Relaxed structures from a DFT study of the Al-terminated θ-CuAl2(110) / 8.2 B atoms per nm² / Al2-terminated θ-CuAl2(110) junction

They can include metastable forms and reference structures, such as a clean host or a free molecule. Learned potentials proposed many of the starting structures, and made any amorphous part.

One of the parted halves (34 Al, 5 B and 17 Cu atoms), relaxed in r2SCAN with the first 21 atoms held:
56
Lattice="8.357 0 0 -4.0471 7.3117 0 0 0 38" pbc="T T F"
Al 3.536 1.273 6.5
Al -0.599 3.71 6.5
Al 3.624 6.147 6.5
Cu 1.425 0.054 7.27
Cu -0.642 1.273 7.27
Cu 5.647 2.492 7.27
Cu 3.58 3.71 7.27
Cu 1.512 4.929 7.27
Cu -0.555 6.147 7.27
Al 5.603 0.054 8.041
Al 1.469 2.492 8.041
Al -2.666 4.929 8.041
Al 0 0 9.392
Al 2.85 0.109 9.392
Al 4.222 2.437 9.392
Al -1.285 2.546 9.392
Al 0.088 4.874 9.392
Al 2.937 4.983 9.392
Al 5.603 0.054 10.744
Al 1.469 2.492 10.744
Al -2.666 4.929 10.744
Cu 1.409 0.037 11.501
Cu -0.647 1.249 11.515
Cu 5.659 2.496 11.493
Cu 3.582 3.725 11.465
Cu 1.517 4.941 11.504
Cu -0.554 6.147 11.512
Al 3.537 1.282 12.127
Al -0.598 3.71 12.243
Al 3.633 6.129 12.333
Al 2.137 3.668 13.544
Al 0.785 1.332 13.582
Al 6.319 1.305 13.63
Al 4.976 3.731 13.568
Al -2.019 6.055 13.592
Al 0.89 6.234 13.59
Al 3.595 1.325 14.728
Al -0.71 3.83 14.929
Al 3.812 5.848 15.179
B 3.509 3.545 15.303
Cu 1.43 0.05 15.648
Cu -0.667 1.295 15.737
Cu 1.503 4.929 15.716
Cu -0.543 6.274 15.652
Al 1.489 2.507 16.026
Cu 5.66 2.687 16.026
Al 5.648 0.092 16.121
B 3.613 2.538 16.76
B 4.055 4.155 16.867
Al -2.348 5.059 17.017
B 2.974 1.051 17.071
B -1.523 6.919 17.644
Al -0.577 2.94 17.704
Al 0.413 0.376 17.978
Al 0.196 5.503 18
Al 2.887 5.718 17.961

One of the parted halves (30 Al and 18 Cu atoms), relaxed in r2SCAN with the first 27 atoms held:
48
Lattice="8.357 0 0 -4.0471 7.3117 0 0 0 38" pbc="T T F"
Cu 1.46 0.035 23.997
Cu -0.607 1.254 23.997
Cu 5.682 2.473 23.997
Cu 3.615 3.691 23.997
Cu 1.547 4.91 23.997
Cu -0.52 6.129 23.997
Al 5.638 0.035 24.768
Al 1.504 2.473 24.768
Al -2.631 4.91 24.768
Al 2.885 0.09 26.119
Al 4.257 2.418 26.119
Al -1.25 2.527 26.119
Al 0.123 4.856 26.119
Al 2.972 4.964 26.119
Al -4.012 7.293 26.119
Al 5.638 0.035 27.471
Al 1.504 2.473 27.471
Al -2.631 4.91 27.471
Cu 1.46 0.035 28.241
Cu -0.607 1.254 28.241
Cu 5.682 2.473 28.241
Cu 3.615 3.691 28.241
Cu 1.547 4.91 28.241
Cu -0.52 6.129 28.241
Al 3.571 1.254 29.011
Al -0.564 3.691 29.011
Al 3.659 6.129 29.011
Al 5.638 0.035 19.314
Al 1.503 2.472 19.314
Al -2.632 4.909 19.314
Cu 1.46 0.035 19.8
Cu -0.608 1.254 19.799
Cu 5.682 2.472 19.8
Cu 3.614 3.691 19.8
Cu 1.547 4.909 19.8
Cu -0.52 6.128 19.8
Al 3.571 1.254 20.495
Al -0.564 3.691 20.495
Al 3.658 6.128 20.495
Al 6.336 1.218 21.91
Al 0.806 1.29 21.91
Al 2.201 3.655 21.91
Al 5.029 3.727 21.91
Al -1.934 6.093 21.91
Al 0.894 6.164 21.91
Al 3.571 1.254 23.238
Al -0.564 3.691 23.238
Al 3.658 6.128 23.238

One of the parted halves (24 Al and 12 Cu atoms), relaxed in r2SCAN with the first 21 atoms held:
36
Lattice="8.357 0 0 -4.0471 7.3117 0 0 0 38" pbc="T T F"
Al 3.536 1.273 6.5
Al -0.599 3.71 6.5
Al 3.624 6.147 6.5
Cu 1.425 0.054 7.27
Cu -0.642 1.273 7.27
Cu 5.647 2.492 7.27
Cu 3.58 3.71 7.27
Cu 1.512 4.929 7.27
Cu -0.555 6.147 7.27
Al 5.603 0.054 8.041
Al 1.469 2.492 8.041
Al -2.666 4.929 8.041
Al 0 0 9.392
Al 2.85 0.109 9.392
Al 4.222 2.437 9.392
Al -1.285 2.546 9.392
Al 0.088 4.874 9.392
Al 2.937 4.983 9.392
Al 5.603 0.054 10.744
Al 1.469 2.492 10.744
Al -2.666 4.929 10.744
Cu 1.425 0.054 11.479
Cu -0.642 1.273 11.479
Cu 5.647 2.491 11.48
Cu 3.58 3.71 11.479
Cu 1.512 4.929 11.479
Cu -0.555 6.147 11.479
Al 3.536 1.273 12.267
Al -0.599 3.71 12.268
Al 3.624 6.147 12.267
Al 6.294 1.225 13.602
Al 0.778 1.32 13.602
Al 2.159 3.663 13.602
Al 5 3.757 13.602
Al -1.976 6.1 13.602
Al 0.866 6.194 13.602

One of the parted halves (40 Al, 5 B and 23 Cu atoms), relaxed in r2SCAN with the first 27 atoms held:
68
Lattice="8.357 0 0 -4.0471 7.3117 0 0 0 38" pbc="T T F"
Cu 1.46 0.035 23.997
Cu -0.607 1.254 23.997
Cu 5.682 2.473 23.997
Cu 3.615 3.691 23.997
Cu 1.547 4.91 23.997
Cu -0.52 6.129 23.997
Al 5.638 0.035 24.768
Al 1.504 2.473 24.768
Al -2.631 4.91 24.768
Al 2.885 0.09 26.119
Al 4.257 2.418 26.119
Al -1.25 2.527 26.119
Al 0.123 4.856 26.119
Al 2.972 4.964 26.119
Al -4.012 7.293 26.119
Al 5.638 0.035 27.471
Al 1.504 2.473 27.471
Al -2.631 4.91 27.471
Cu 1.46 0.035 28.241
Cu -0.607 1.254 28.241
Cu 5.682 2.473 28.241
Cu 3.615 3.691 28.241
Cu 1.547 4.91 28.241
Cu -0.52 6.129 28.241
Al 3.571 1.254 29.011
Al -0.564 3.691 29.011
Al 3.659 6.129 29.011
Al -0.707 3.844 15.036
Al 3.801 5.944 15.141
Al 3.564 1.394 15.271
B -2.523 5.089 15.452
Cu -0.591 1.346 15.581
Cu 1.537 5.01 15.553
Cu 1.472 0.075 15.724
Cu -0.553 6.211 15.722
Cu 5.586 2.697 15.816
Al 5.701 0.122 16.25
Al 1.464 2.608 16.316
B -1.864 4.562 16.931
B 5.077 5.474 16.938
Al 3.002 4.72 17.506
Al -0.007 0.103 17.713
B 4.811 1.769 17.713
Al -1.275 2.532 17.724
B 3.301 2.528 17.733
Al 0.232 4.937 17.71
Al 3.003 0.302 17.822
Al 5.667 0.068 19.009
Al -2.606 4.957 19.029
Al 1.466 2.503 19.081
Cu 3.613 3.674 19.702
Cu 1.47 0.058 19.824
Cu -0.596 1.271 19.825
Cu 5.665 2.474 19.752
Cu 1.576 4.966 19.775
Cu -0.5 6.189 19.812
Al -0.584 3.744 20.555
Al 3.684 6.115 20.56
Al 3.581 1.276 20.675
Al 6.327 1.211 21.898
Al 0.831 1.333 21.921
Al 2.197 3.664 21.876
Al 5.026 3.73 21.869
Al -1.951 6.063 21.908
Al 0.915 6.2 21.912
Al 3.571 1.255 23.328
Al -0.561 3.69 23.258
Al 3.656 6.128 23.266

One of the parted halves (29 Al, 1 B and 16 Cu atoms), relaxed in r2SCAN with the first 21 atoms held:
46
Lattice="8.357 0 0 -4.0471 7.3117 0 0 0 38" pbc="T T F"
Al 3.536 1.273 6.5
Al -0.599 3.71 6.5
Al 3.624 6.147 6.5
Cu 1.425 0.054 7.27
Cu -0.642 1.273 7.27
Cu 5.647 2.492 7.27
Cu 3.58 3.71 7.27
Cu 1.512 4.929 7.27
Cu -0.555 6.147 7.27
Al 5.603 0.054 8.041
Al 1.469 2.492 8.041
Al -2.666 4.929 8.041
Al 0 0 9.392
Al 2.85 0.109 9.392
Al 4.222 2.437 9.392
Al -1.285 2.546 9.392
Al 0.088 4.874 9.392
Al 2.937 4.983 9.392
Al 5.603 0.054 10.744
Al 1.469 2.492 10.744
Al -2.666 4.929 10.744
Cu 1.405 0.056 11.444
Cu -0.544 6.132 11.444
Cu -0.672 1.275 11.481
Cu 5.646 2.518 11.531
Cu 3.603 3.723 11.529
Cu 1.527 4.903 11.481
Al 3.53 1.265 12.223
Al -0.578 3.7 12.279
Al 3.604 6.161 12.278
Al -1.977 6.097 13.414
Al 0.693 1.241 13.533
Al 0.84 6.085 13.531
Al 6.172 1.223 13.616
Al 2.217 3.554 13.615
Al 4.938 3.653 13.76
Al 3.449 1.123 14.936
Al -1.007 3.518 15.178
B -2.591 5.054 15.236
Al 3.654 5.7 15.172
Cu 7.571 1.027 15.585
Cu 1.367 4.683 15.581
Cu -0.682 5.96 15.587
Cu -2.724 7.164 15.587
Al 1.275 2.307 16.006
Al 1.49 7.106 16.006

One of the parted halves (35 Al, 4 B and 19 Cu atoms), relaxed in r2SCAN with the first 27 atoms held:
58
Lattice="8.357 0 0 -4.0471 7.3117 0 0 0 38" pbc="T T F"
Cu 1.46 0.035 23.997
Cu -0.607 1.254 23.997
Cu 5.682 2.473 23.997
Cu 3.615 3.691 23.997
Cu 1.547 4.91 23.997
Cu -0.52 6.129 23.997
Al 5.638 0.035 24.768
Al 1.504 2.473 24.768
Al -2.631 4.91 24.768
Al 2.885 0.09 26.119
Al 4.257 2.418 26.119
Al -1.25 2.527 26.119
Al 0.123 4.856 26.119
Al 2.972 4.964 26.119
Al -4.012 7.293 26.119
Al 5.638 0.035 27.471
Al 1.504 2.473 27.471
Al -2.631 4.91 27.471
Cu 1.46 0.035 28.241
Cu -0.607 1.254 28.241
Cu 5.682 2.473 28.241
Cu 3.615 3.691 28.241
Cu 1.547 4.91 28.241
Cu -0.52 6.129 28.241
Al 3.571 1.254 29.011
Al -0.564 3.691 29.011
Al 3.659 6.129 29.011
B 5.075 4.371 16.915
B 4.856 5.92 16.987
Al -1.577 6.906 17.336
B 5.195 2.861 17.412
Al 0.44 5.094 17.417
Al 7.846 0.304 17.637
B 5.887 1.386 17.619
Al -0.971 2.955 17.655
Al 3.023 4.918 17.676
Cu 3.794 1.469 18.216
Al 1.504 2.439 18.848
Al -2.693 4.942 19.046
Al 1.606 7.268 19.228
Cu 5.737 2.492 19.684
Cu -0.531 6.122 19.656
Cu 1.453 0.049 19.777
Cu 3.607 3.597 19.78
Cu 1.575 4.872 19.766
Cu -0.548 1.31 19.885
Al -0.516 3.734 20.529
Al 3.678 6.087 20.528
Al 3.544 1.229 20.706
Al 6.322 1.194 21.892
Al 0.854 1.319 21.926
Al 2.206 3.657 21.904
Al 5.056 3.735 21.87
Al -1.92 6.07 21.878
Al 0.894 6.159 21.88
Al -0.563 3.695 23.247
Al 3.659 6.124 23.228
Al 3.575 1.253 23.328
